Relaxed structures: P-421m AgYTe2(100) on P63/mmc MoSe2(0001)

3 cells of AgYTe2(100) on 11 of MoSe2(0001), with [01-1] along [5-4-10]; the film is strained by +4.1% and +1.2% in the plane and −2.3% along its normal. The learned potential PET-MAD placed the film on the substrate, for up to three pairs of terminations. DFT then relaxed up to 6 Å on each side of the interface, with the rest of the substrate held and the rest of the film rigid, and the same atoms of each slab alone.

The interface (21 Ag, 44 Mo, 88 Se, 42 Te and 21 Y atoms), relaxed in r2SCAN+rVV10:
216
Lattice="-1.655 8.5995 0 -11.5849 -2.8665 0 0 0 64" pbc="T T F"
Se -9.925 -1.911 6.811
Se -11.58 0.955 6.811
Se -8.27 0.955 6.811
Se -4.96 0.955 6.811
Se -1.65 0.955 6.811
Se -9.925 3.822 6.811
Se -6.615 3.822 6.811
Se -3.305 3.822 6.811
Se -8.27 6.688 6.811
Se -4.96 6.688 6.811
Se -1.65 6.688 6.811
Mo -11.582 -0.956 8.466
Mo -8.272 -0.956 8.466
Mo -4.962 -0.956 8.466
Mo -9.927 1.91 8.466
Mo -6.617 1.91 8.466
Mo -3.307 1.91 8.466
Mo -11.582 4.777 8.466
Mo -8.272 4.777 8.466
Mo -4.962 4.777 8.466
Mo -1.652 4.777 8.466
Mo -3.307 7.643 8.466
Se -9.928 -1.912 10.115
Se -11.582 0.954 10.115
Se -8.273 0.954 10.115
Se -4.963 0.954 10.115
Se -1.653 0.954 10.115
Se -9.928 3.821 10.115
Se -6.617 3.821 10.115
Se -3.308 3.821 10.115
Se -8.273 6.687 10.115
Se -4.963 6.687 10.115
Se -1.653 6.687 10.115
Se -11.585 -0.955 13.4
Se -8.275 -0.956 13.4
Se -4.965 -0.955 13.4
Se -9.93 1.911 13.4
Se -6.62 1.911 13.4
Se -3.31 1.911 13.4
Se -11.585 4.777 13.4
Se -8.275 4.778 13.4
Se -4.965 4.777 13.4
Se -1.655 4.777 13.4
Se -3.31 7.644 13.4
Mo -9.93 -1.911 15.059
Mo -11.585 0.956 15.059
Mo -8.275 0.956 15.059
Mo -4.965 0.956 15.059
Mo -1.655 0.956 15.059
Mo -9.93 3.822 15.059
Mo -6.62 3.822 15.059
Mo -3.31 3.822 15.059
Mo -8.275 6.689 15.059
Mo -4.965 6.689 15.059
Mo -1.655 6.689 15.059
Se -11.585 -0.955 16.718
Se -8.275 -0.956 16.718
Se -4.965 -0.955 16.718
Se -9.93 1.911 16.718
Se -6.62 1.911 16.718
Se -3.31 1.911 16.718
Se -11.585 4.777 16.718
Se -8.275 4.778 16.718
Se -4.965 4.777 16.718
Se -1.655 4.777 16.718
Se -3.31 7.644 16.718
Se -9.93 -1.911 19.963
Se -11.585 0.956 19.963
Se -8.275 0.956 19.963
Se -4.965 0.956 19.963
Se -1.655 0.956 19.963
Se -9.93 3.822 19.963
Se -6.62 3.822 19.963
Se -3.31 3.822 19.963
Se -8.275 6.689 19.963
Se -4.965 6.689 19.963
Se -1.655 6.689 19.963
Mo -11.585 -0.955 21.622
Mo -8.275 -0.956 21.622
Mo -4.965 -0.955 21.622
Mo -9.93 1.911 21.622
Mo -6.62 1.911 21.622
Mo -3.31 1.911 21.622
Mo -11.585 4.777 21.622
Mo -8.275 4.778 21.622
Mo -4.965 4.777 21.622
Mo -1.655 4.777 21.622
Mo -3.31 7.644 21.622
Se -9.93 -1.911 23.281
Se -11.585 0.956 23.281
Se -8.275 0.956 23.281
Se -4.965 0.956 23.281
Se -1.655 0.956 23.281
Se -9.93 3.822 23.281
Se -6.62 3.822 23.281
Se -3.31 3.822 23.281
Se -8.275 6.689 23.281
Se -4.965 6.689 23.281
Se -1.655 6.689 23.281
Se -11.6 -0.975 26.539
Se -8.288 -0.965 26.543
Se -4.974 -0.974 26.537
Se -9.938 1.893 26.538
Se -6.629 1.896 26.545
Se -3.319 1.894 26.54
Se -11.596 4.764 26.539
Se -8.283 4.757 26.539
Se -4.979 4.762 26.545
Se -1.669 4.767 26.539
Se -3.319 7.628 26.546
Mo -9.944 -1.923 28.197
Mo -11.601 0.938 28.189
Mo -8.284 0.942 28.205
Mo -4.973 0.937 28.196
Mo -1.667 0.939 28.203
Mo -9.94 3.806 28.194
Mo -6.633 3.806 28.205
Mo -3.323 3.807 28.195
Mo -8.29 6.669 28.19
Mo -4.976 6.672 28.2
Mo -1.662 6.675 28.204
Se -4.985 -0.981 29.84
Se -9.954 1.896 29.843
Se -11.586 4.77 29.848
Se -11.597 -0.968 29.86
Se -8.285 -0.972 29.86
Se -6.62 1.892 29.857
Se -3.321 1.901 29.853
Se -8.29 4.763 29.86
Se -4.974 4.762 29.863
Se -1.666 4.756 29.851
Se -3.32 7.628 29.86
Te -3.988 -0.021 33.18
Te -8.411 1.883 33.191
Te -12.845 3.759 33.181
Y -6.589 -0.065 34.688
Y -11.012 1.833 34.7
Y -3.849 6.614 34.694
Ag -8.213 3.745 35.134
Ag -12.61 5.619 35.128
Ag -3.764 1.803 35.156
Te -9.492 -0.743 35.952
Te -2.32 4.046 35.972
Te -6.737 5.96 35.962
Te -1.605 -0.198 36.972
Te -6.018 1.716 36.974
Te -10.436 3.622 36.977
Ag -5.59 -0.836 38.197
Ag -9.995 1.06 38.189
Ag -2.828 5.849 38.199
Y -10.423 -2.542 38.267
Y -3.25 2.236 38.275
Y -7.662 4.146 38.268
Te -12.049 -0.326 39.628
Te -4.877 4.452 39.628
Te -9.29 6.363 39.628
Te -3.821 0.071 40.342
Te -8.235 1.982 40.342
Te -12.648 3.893 40.342
Ag -11.39 -2.187 41.722
Y -6.548 -0.33 41.722
Y -10.961 1.581 41.722
Ag -4.219 2.59 41.722
Ag -8.632 4.501 41.722
Y -3.79 6.359 41.722
Te -9.358 -0.676 43.109
Te -2.186 4.102 43.109
Te -6.6 6.013 43.109
Te -1.592 -0.118 43.823
Te -6.005 1.793 43.823
Te -10.418 3.704 43.823
Y -10.447 -2.584 45.201
Ag -5.604 -0.725 45.201
Ag -10.018 1.186 45.201
Y -3.276 2.193 45.201
Y -7.689 4.104 45.201
Ag -2.846 5.964 45.201
Te -12.049 -0.326 46.588
Te -4.877 4.452 46.588
Te -9.29 6.363 46.588
Te -3.821 0.071 47.302
Te -8.235 1.982 47.302
Te -12.648 3.893 47.302
Ag -11.39 -2.187 48.683
Y -6.548 -0.33 48.682
Y -10.961 1.581 48.682
Ag -4.219 2.59 48.683
Ag -8.632 4.501 48.683
Y -3.79 6.359 48.682
Te -9.358 -0.676 50.069
Te -2.186 4.102 50.069
Te -6.6 6.013 50.069
Te -1.592 -0.118 50.783
Te -6.005 1.793 50.783
Te -10.418 3.704 50.783
Y -3.274 2.129 52.123
Y -7.687 4.04 52.123
Y -12.1 5.951 52.123
Ag -5.524 -0.64 52.163
Ag -9.938 1.271 52.163
Ag -2.766 6.048 52.163
Te -12.002 -0.27 53.428
Te -4.83 4.507 53.428
Te -9.243 6.418 53.428
Te -3.908 0.221 54.428
Te -8.321 2.132 54.428
Te -12.734 4.043 54.428
Ag -10.468 -1.93 55.23
Ag -3.297 2.848 55.23
Ag -7.71 4.759 55.23
Y -6.779 -0.461 55.686
Y -11.192 1.45 55.686
Y -4.021 6.227 55.686
Te -9.409 -0.425 57.223
Te -2.238 4.353 57.223
Te -6.651 6.264 57.223

The strained slab of P-421m AgYTe2(100) alone (21 Ag, 42 Te and 21 Y atoms), relaxed in r2SCAN+rVV10:
84
Lattice="-1.655 8.5995 0 -11.5849 -2.8665 0 0 0 38.4" pbc="T T F"
Te -4.024 -0.054 7.149
Te -12.85 3.769 7.15
Te -8.437 1.859 7.15
Y -6.611 -0.063 8.687
Y -11.025 1.847 8.687
Y -3.853 6.625 8.686
Ag -3.765 1.763 9.139
Ag -8.184 3.679 9.137
Ag -12.594 5.587 9.138
Te -9.506 -0.742 9.955
Te -2.335 4.035 9.955
Te -6.748 5.947 9.956
Te -1.601 -0.206 10.971
Te -6.014 1.705 10.972
Te -10.429 3.616 10.972
Ag -5.581 -0.852 12.195
Ag -9.993 1.059 12.194
Ag -2.822 5.837 12.195
Y -10.414 -2.548 12.266
Y -3.243 2.229 12.266
Y -7.656 4.14 12.265
Te -12.043 -0.336 13.62
Te -4.871 4.441 13.62
Te -9.284 6.352 13.62
Te -3.815 0.06 14.334
Te -8.229 1.971 14.334
Te -12.642 3.882 14.334
Ag -11.384 -2.198 15.715
Y -6.542 -0.341 15.714
Y -10.956 1.57 15.714
Ag -4.213 2.579 15.715
Ag -8.626 4.49 15.715
Y -3.784 6.348 15.714
Te -9.352 -0.687 17.101
Te -2.18 4.091 17.101
Te -6.594 6.002 17.101
Te -1.586 -0.129 17.815
Te -5.999 1.782 17.815
Te -10.413 3.693 17.815
Ag -5.598 -0.736 19.194
Ag -10.012 1.175 19.194
Y -3.27 2.182 19.193
Y -7.683 4.093 19.193
Y -12.097 6.005 19.193
Ag -2.84 5.953 19.194
Te -12.043 -0.336 20.581
Te -4.871 4.441 20.581
Te -9.284 6.352 20.581
Te -3.815 0.06 21.295
Te -8.229 1.971 21.295
Te -12.642 3.882 21.295
Ag -11.384 -2.198 22.675
Y -6.542 -0.341 22.674
Y -10.956 1.57 22.674
Ag -4.213 2.579 22.675
Ag -8.626 4.49 22.675
Y -3.784 6.348 22.674
Te -9.352 -0.687 24.062
Te -2.18 4.091 24.062
Te -6.594 6.002 24.062
Te -1.586 -0.129 24.776
Te -5.999 1.782 24.776
Te -10.413 3.693 24.776
Y -3.268 2.118 26.115
Y -7.681 4.029 26.115
Y -12.094 5.94 26.115
Ag -5.519 -0.651 26.156
Ag -9.932 1.26 26.156
Ag -2.76 6.037 26.156
Te -11.996 -0.281 27.421
Te -4.824 4.496 27.421
Te -9.238 6.407 27.421
Te -3.902 0.21 28.421
Te -8.315 2.121 28.421
Te -12.729 4.032 28.421
Ag -10.462 -1.94 29.223
Ag -3.291 2.837 29.223
Ag -7.704 4.748 29.223
Y -6.773 -0.472 29.678
Y -11.186 1.439 29.678
Y -4.015 6.216 29.678
Te -9.404 -0.436 31.215
Te -2.232 4.342 31.215
Te -6.645 6.253 31.215
